Relaxed structures: Pnma Ca3AsN(001) on P42/mnm SnO2(110)

1 cell of Ca3AsN(001) on 3 of SnO2(110), with [100] along [1-10]; the film is strained by +1.2% and +0.4% in the plane and −0.4% along its normal. The learned potential PET-MAD placed the film on the substrate, for up to three pairs of terminations. DFT then relaxed up to 6 Å on each side of the interface, with the rest of the substrate held and the rest of the film rigid, and the same atoms of each slab alone.

The interface (14 As, 42 Ca, 14 N, 72 O and 36 Sn atoms), relaxed in r2SCAN+rVV10:
178
Lattice="0 6.7203 0 -9.6145 0 0 0 0 57.6" pbc="T T F"
O -6.411 0 7.26
O -3.206 0 7.26
O -0.001 0 7.26
O -8.012 2.111 8.433
O -4.807 2.111 8.433
O -1.602 2.111 8.433
O -8.013 4.6 8.43
O -4.808 4.6 8.43
O -1.603 4.6 8.43
Sn -8.012 6.716 8.425
Sn -4.808 6.716 8.425
Sn -1.603 6.716 8.425
Sn -6.411 3.356 8.695
Sn -3.206 3.356 8.695
Sn -0.001 3.356 8.695
O -9.613 6.716 9.873
O -6.408 6.716 9.873
O -3.203 6.716 9.873
O -6.41 3.359 10.688
O -3.205 3.359 10.688
O -0.001 3.359 10.688
Sn -6.41 6.718 11.919
Sn -3.205 6.718 11.919
Sn 0 6.718 11.919
O -8.012 1.313 11.966
O -4.807 1.313 11.966
O -1.602 1.313 11.966
Sn -8.012 3.358 12.008
Sn -4.808 3.358 12.008
Sn -1.603 3.358 12.008
O -8.012 5.403 11.967
O -4.807 5.403 11.967
O -1.603 5.403 11.967
O -6.41 3.36 13.265
O -3.205 3.36 13.265
O 0 3.36 13.265
O -6.41 0 14.013
O -3.205 0 14.013
O 0 0 14.013
Sn -8.012 0 15.319
Sn -4.807 0 15.319
Sn -1.602 0 15.319
O -8.012 2.054 15.319
O -4.807 2.054 15.319
O -1.602 2.054 15.319
Sn -6.41 3.36 15.319
Sn -3.205 3.36 15.319
Sn 0 3.36 15.319
O -8.012 4.666 15.319
O -4.807 4.666 15.319
O -1.602 4.666 15.319
O -6.41 0 16.625
O -3.205 0 16.625
O 0 0 16.625
O -6.41 3.36 17.373
O -3.205 3.36 17.373
O 0 3.36 17.373
Sn -6.41 0 18.679
Sn -3.205 0 18.679
Sn 0 0 18.679
O -8.012 1.306 18.679
O -4.807 1.306 18.679
O -1.602 1.306 18.679
Sn -8.012 3.36 18.679
Sn -4.807 3.36 18.679
Sn -1.602 3.36 18.679
O -8.012 5.414 18.679
O -4.807 5.414 18.679
O -1.602 5.414 18.679
O -6.41 3.36 19.985
O -3.205 3.36 19.985
O 0 3.36 19.985
O -6.41 0 20.733
O -3.205 0 20.733
O 0 0 20.733
Sn -8.012 -0.001 21.957
O -4.809 2.052 22.038
O -1.6 2.052 22.038
Sn -6.4 3.357 22.022
Sn -0.009 3.358 22.022
O -8.012 2.053 22.079
Sn -3.205 3.349 22.06
O -8.012 4.664 22.088
O -4.803 4.662 22.067
O -1.607 4.662 22.066
Sn -4.751 6.719 22.074
Sn -1.659 6.719 22.074
O -9.608 0.002 23.311
O -6.416 0.001 23.31
O -3.205 0.026 23.426
O -6.362 3.327 24.086
O -0.047 3.327 24.086
O -3.205 3.298 24.151
Sn -8.012 3.278 25.318
Sn -6.402 6.64 25.271
Sn -0.007 6.64 25.272
O -8.012 1.201 25.508
Sn -4.803 3.364 25.476
Sn -1.606 3.365 25.476
O -8.012 5.374 25.507
O -4.812 5.416 25.607
O -1.597 5.417 25.607
O -4.902 1.259 25.807
O -1.508 1.259 25.807
Sn -3.205 6.671 26.169
O -9.505 3.333 26.699
O -6.519 3.333 26.699
O -3.205 3.318 26.8
Ca -5.712 1.764 28.112
Ca -0.702 1.765 28.112
Ca -8.014 4.048 28.57
As -3.207 0.17 28.882
Ca -3.207 3.738 29.103
As -8.014 0.399 29.418
N -5.605 3.557 29.49
N -0.809 3.557 29.49
Ca -5.702 5.589 30.534
Ca -0.712 5.589 30.533
Ca -5.902 2.303 31.308
Ca -0.513 2.303 31.309
Ca -3.207 0.347 32.448
N -5.577 0.242 32.573
N -0.838 0.241 32.573
As -3.207 3.471 32.738
Ca -8.015 0.104 32.763
As -8.015 3.723 32.804
Ca -5.436 5.083 34.078
Ca -0.975 5.08 34.076
Ca -5.436 1.724 34.49
Ca -0.978 1.721 34.491
Ca -8.015 3.582 35.725
As -3.211 0.148 35.934
As -8.022 0.351 35.965
N -5.614 3.611 35.951
N -0.805 3.611 35.952
Ca -3.205 3.636 36.176
Ca -5.786 5.5 37.414
Ca -0.629 5.502 37.414
Ca -5.784 2.14 37.828
Ca -0.63 2.142 37.83
Ca -3.204 0.275 39.063
N -5.611 0.25 39.291
N -0.804 0.251 39.29
As -3.206 3.509 39.302
As -8.019 3.712 39.271
Ca -8.014 0.223 39.514
Ca -5.436 5.083 40.753
Ca -0.975 5.08 40.752
Ca -5.436 1.724 41.165
Ca -0.978 1.721 41.166
Ca -8.015 3.582 42.4
As -3.211 0.148 42.609
As -8.022 0.351 42.641
N -5.614 3.611 42.627
N -0.805 3.611 42.628
Ca -3.205 3.636 42.852
Ca -5.786 5.5 44.09
Ca -0.629 5.502 44.089
Ca -5.784 2.14 44.504
Ca -0.63 2.142 44.505
Ca -3.207 0.31 45.804
N -5.629 0.262 45.943
N -0.79 0.263 45.943
As -3.212 3.483 45.946
As -8.017 3.679 45.889
Ca -8.015 0.227 46.092
Ca -5.515 5.002 47.278
Ca -0.903 5.001 47.277
Ca -5.551 1.621 47.958
Ca -0.867 1.619 47.959
As -3.211 0.015 49.086
As -8.018 0.092 49.134
Ca -8.017 3.447 49.144
N -5.608 3.714 49.23
N -0.814 3.714 49.23
Ca -3.21 3.43 49.253
Ca -5.634 5.588 50.41
Ca -0.792 5.588 50.41

The strained slab of Pnma Ca3AsN(001) alone (14 As, 42 Ca and 14 N atoms), relaxed in r2SCAN+rVV10:
70
Lattice="0 6.7203 0 -9.6145 0 0 0 0 35.84" pbc="T T F"
Ca -5.595 1.555 6.795
Ca -0.822 1.555 6.795
Ca -8.015 3.73 7.946
N -5.618 3.443 7.96
N -0.799 3.444 7.96
As -8.016 0.43 8.092
As -3.209 0.352 8.051
Ca -3.209 3.714 8.062
Ca -5.675 5.552 9.257
Ca -0.741 5.552 9.256
Ca -5.709 2.176 9.921
Ca -0.707 2.176 9.921
Ca -3.208 0.234 11.106
N -5.599 0.204 11.248
N -0.818 0.204 11.248
As -8.016 3.705 11.238
As -3.209 3.523 11.285
Ca -8.015 0.145 11.41
Ca -5.437 5.04 12.709
Ca -0.976 5.037 12.708
Ca -5.437 1.681 13.121
Ca -0.978 1.678 13.122
Ca -8.016 3.539 14.356
As -3.211 0.105 14.565
As -8.022 0.308 14.597
N -5.615 3.567 14.583
N -0.806 3.568 14.584
Ca -3.205 3.593 14.808
Ca -5.786 5.456 16.046
Ca -0.63 5.459 16.045
Ca -5.785 2.096 16.46
Ca -0.631 2.099 16.461
Ca -3.205 0.232 17.695
N -5.612 0.206 17.922
N -0.805 0.208 17.922
As -3.207 3.466 17.933
As -8.02 3.669 17.902
Ca -8.015 0.18 18.146
Ca -5.437 5.04 19.384
Ca -0.976 5.037 19.383
Ca -5.437 1.681 19.797
Ca -0.978 1.678 19.798
Ca -8.016 3.539 21.032
As -3.211 0.105 21.241
As -8.022 0.308 21.272
N -5.615 3.567 21.258
N -0.806 3.568 21.259
Ca -3.205 3.593 21.483
Ca -5.786 5.456 22.721
Ca -0.63 5.459 22.721
Ca -5.785 2.096 23.135
Ca -0.631 2.099 23.137
Ca -3.208 0.267 24.435
As -8.018 3.636 24.52
N -5.63 0.219 24.574
N -0.79 0.219 24.574
As -3.213 3.44 24.578
Ca -8.015 0.183 24.724
Ca -5.516 4.959 25.91
Ca -0.904 4.957 25.908
Ca -5.551 1.578 26.59
Ca -0.867 1.576 26.59
As -3.211 6.692 27.718
As -8.019 0.049 27.765
Ca -8.018 3.404 27.775
Ca -3.211 3.387 27.884
N -5.609 3.671 27.861
N -0.815 3.671 27.861
Ca -5.635 5.545 29.042
Ca -0.792 5.545 29.041

The interface (14 As, 42 Ca, 14 N, 72 O and 36 Sn atoms), relaxed in r2SCAN+rVV10:
178
Lattice="0 6.7203 0 -9.6145 0 0 0 0 57.6" pbc="T T F"
O -6.411 0 7.18
O -3.206 0 7.18
O -0.001 0 7.18
Sn -8.012 6.716 8.345
Sn -4.808 6.716 8.345
Sn -1.603 6.716 8.345
O -8.012 2.111 8.353
O -4.807 2.111 8.353
O -1.602 2.111 8.353
O -8.013 4.6 8.351
O -4.808 4.6 8.351
O -1.603 4.6 8.351
Sn -6.411 3.356 8.616
Sn -3.206 3.356 8.616
Sn -0.001 3.356 8.616
O -9.613 6.716 9.793
O -6.408 6.716 9.793
O -3.203 6.716 9.793
O -6.41 3.359 10.609
O -3.205 3.359 10.609
O -0.001 3.359 10.609
Sn -6.41 6.718 11.839
Sn -3.205 6.718 11.839
Sn 0 6.718 11.839
O -8.012 1.313 11.886
O -4.807 1.313 11.886
O -1.602 1.313 11.886
Sn -8.012 3.358 11.929
Sn -4.808 3.358 11.929
Sn -1.603 3.358 11.929
O -8.012 5.403 11.887
O -4.807 5.403 11.887
O -1.603 5.403 11.887
O -6.41 3.36 13.185
O -3.205 3.36 13.185
O 0 3.36 13.185
O -6.41 0 13.933
O -3.205 0 13.933
O 0 0 13.933
Sn -8.012 0 15.239
Sn -4.807 0 15.239
Sn -1.602 0 15.239
O -8.012 2.054 15.239
O -4.807 2.054 15.239
O -1.602 2.054 15.239
Sn -6.41 3.36 15.239
Sn -3.205 3.36 15.239
Sn 0 3.36 15.239
O -8.012 4.666 15.239
O -4.807 4.666 15.239
O -1.602 4.666 15.239
O -6.41 0 16.546
O -3.205 0 16.546
O 0 0 16.546
O -6.41 3.36 17.293
O -3.205 3.36 17.293
O 0 3.36 17.293
Sn -6.41 0 18.599
Sn -3.205 0 18.599
Sn 0 0 18.599
O -8.012 1.306 18.599
O -4.807 1.306 18.599
O -1.602 1.306 18.599
Sn -8.012 3.36 18.599
Sn -4.807 3.36 18.599
Sn -1.602 3.36 18.599
O -8.012 5.414 18.599
O -4.807 5.414 18.599
O -1.602 5.414 18.599
O -6.41 3.36 19.906
O -3.205 3.36 19.906
O 0 3.36 19.906
O -6.41 0 20.654
O -3.205 0 20.654
O 0 0 20.654
Sn -4.808 0.001 21.864
Sn -3.197 3.359 21.95
Sn -8.065 0.001 21.992
Sn -1.548 0.001 21.988
O -8.014 2.054 21.981
O -4.809 2.055 21.994
O -1.598 2.053 21.974
Sn -9.613 3.361 21.988
Sn -6.417 3.363 21.951
O -8.016 4.669 21.97
O -4.805 4.668 21.995
O -1.599 4.668 21.982
O -6.398 0.011 23.21
O -3.214 6.715 23.203
O 0 0 23.382
O -3.167 3.332 24.015
O -6.446 3.391 24.016
O -9.61 3.362 24.076
Sn -3.21 0.055 25.153
Sn -6.399 6.682 25.165
Sn -4.809 3.371 25.273
O -4.819 1.282 25.394
Sn -1.603 3.32 25.405
Sn -8.004 3.399 25.419
O -4.786 5.453 25.396
O -1.63 1.274 25.506
O -7.972 5.445 25.498
O -7.922 1.29 25.641
O -1.697 5.432 25.631
Sn -9.608 6.715 25.907
O -3.297 3.437 26.644
O -6.306 3.271 26.651
O -0.004 3.361 26.711
Ca -2.464 5.242 27.932
Ca -7.149 1.524 27.974
Ca -4.662 3.148 28.616
As -9.585 6.695 28.684
Ca -0.049 3.318 29.048
As -4.743 0.073 29.302
N -7.271 3.177 29.446
N -2.425 3.535 29.418
Ca -7.064 5.264 30.345
Ca -2.525 1.671 30.816
Ca -2.922 4.956 31.014
Ca -7.045 1.975 31.273
Ca -0.027 6.641 32.379
N -7.269 6.621 32.511
N -2.406 6.63 32.563
As -0.041 3.112 32.682
As -4.776 3.294 32.71
Ca -4.865 6.709 32.777
Ca -7.409 4.744 34.026
Ca -2.255 4.747 34.028
Ca -7.411 1.385 34.441
Ca -2.255 1.388 34.44
Ca -4.834 3.247 35.675
As -4.84 0.015 35.915
N -7.239 3.275 35.902
N -2.433 3.275 35.901
As -0.03 6.532 35.884
Ca -0.024 3.301 36.126
Ca -7.063 5.166 37.364
Ca -2.605 5.164 37.364
Ca -7.063 1.806 37.78
Ca -2.603 1.804 37.778
Ca -0.023 6.659 39.013
As -4.838 3.377 39.221
N -7.238 6.636 39.24
N -2.43 6.634 39.241
As -0.025 3.173 39.252
Ca -4.833 6.608 39.464
Ca -7.409 4.744 40.702
Ca -2.255 4.747 40.703
Ca -7.411 1.385 41.116
Ca -2.255 1.388 41.115
Ca -4.834 3.247 42.35
As -4.84 0.015 42.591
N -7.239 3.275 42.578
N -2.433 3.275 42.577
As -0.03 6.532 42.559
Ca -0.024 3.301 42.802
Ca -7.063 5.166 44.039
Ca -2.605 5.164 44.04
Ca -7.063 1.806 44.455
Ca -2.603 1.804 44.454
Ca -0.02 6.604 45.752
As -0.059 3.231 45.93
As -4.81 3.352 45.91
N -2.448 6.627 45.87
N -7.227 6.667 45.886
Ca -4.839 6.624 46.063
Ca -7.321 4.729 47.256
Ca -2.264 1.623 47.455
Ca -2.405 4.976 47.668
Ca -7.326 1.414 47.905
As -4.824 6.607 49.091
As -0.061 6.566 49.056
Ca -4.818 3.252 49.176
N -7.256 3.514 49.234
N -2.425 2.951 49.31
Ca -0.058 3.328 49.314
Ca -7.215 5.416 50.375
Ca -2.456 1.048 50.465

The strained slab of Pnma Ca3AsN(001) alone (14 As, 42 Ca and 14 N atoms), relaxed in r2SCAN+rVV10:
70
Lattice="0 6.7203 0 -9.6145 0 0 0 0 35.84" pbc="T T F"
Ca -2.385 5.519 6.687
Ca -7.238 1.089 6.778
Ca -4.783 3.213 7.833
N -2.411 3.594 7.825
N -7.199 3.011 7.902
Ca -0.014 3.289 7.966
As -0.016 6.646 8.045
As -4.775 6.688 8.073
Ca -7.121 5.123 9.268
Ca -2.437 1.555 9.485
Ca -2.555 4.905 9.688
Ca -7.132 1.812 9.887
Ca -9.609 6.636 11.081
As -0.025 3.205 11.214
As -4.78 3.309 11.203
N -7.221 6.598 11.248
N -2.389 6.631 11.262
Ca -4.811 6.647 11.405
Ca -7.381 4.733 12.704
Ca -2.228 4.736 12.705
Ca -7.384 1.374 13.118
Ca -2.228 1.377 13.118
Ca -4.807 3.235 14.353
As -4.813 0.004 14.593
N -7.212 3.264 14.58
N -2.405 3.263 14.579
As -0.002 6.521 14.561
Ca -9.611 3.289 14.804
Ca -7.035 5.155 16.041
Ca -2.577 5.152 16.042
Ca -7.036 1.795 16.457
Ca -2.576 1.792 16.456
Ca -9.61 6.648 17.691
As -9.612 3.162 17.93
As -4.81 3.365 17.899
N -7.21 6.624 17.918
N -2.402 6.623 17.919
Ca -4.806 6.596 18.142
Ca -7.381 4.733 19.379
Ca -2.228 4.736 19.381
Ca -7.384 1.374 19.794
Ca -2.228 1.377 19.793
Ca -4.807 3.235 21.028
As -0.002 6.521 21.237
As -4.813 0.004 21.268
N -7.212 3.264 21.255
N -2.405 3.263 21.254
Ca -9.611 3.289 21.479
Ca -7.035 5.155 22.717
Ca -2.577 5.152 22.718
Ca -7.036 1.795 23.133
Ca -2.576 1.792 23.131
Ca -9.607 6.593 24.429
N -2.421 6.615 24.547
As -0.032 3.22 24.608
As -4.783 3.34 24.587
N -7.2 6.655 24.564
Ca -4.812 6.613 24.741
Ca -7.294 4.718 25.934
Ca -2.237 1.612 26.133
Ca -2.377 4.964 26.346
Ca -7.298 1.402 26.583
As -0.033 6.554 27.734
As -4.797 6.595 27.769
Ca -4.791 3.24 27.854
N -7.228 3.502 27.912
N -2.398 2.94 27.988
Ca -0.03 3.317 27.992
Ca -2.429 1.036 29.142
Ca -7.187 5.404 29.053
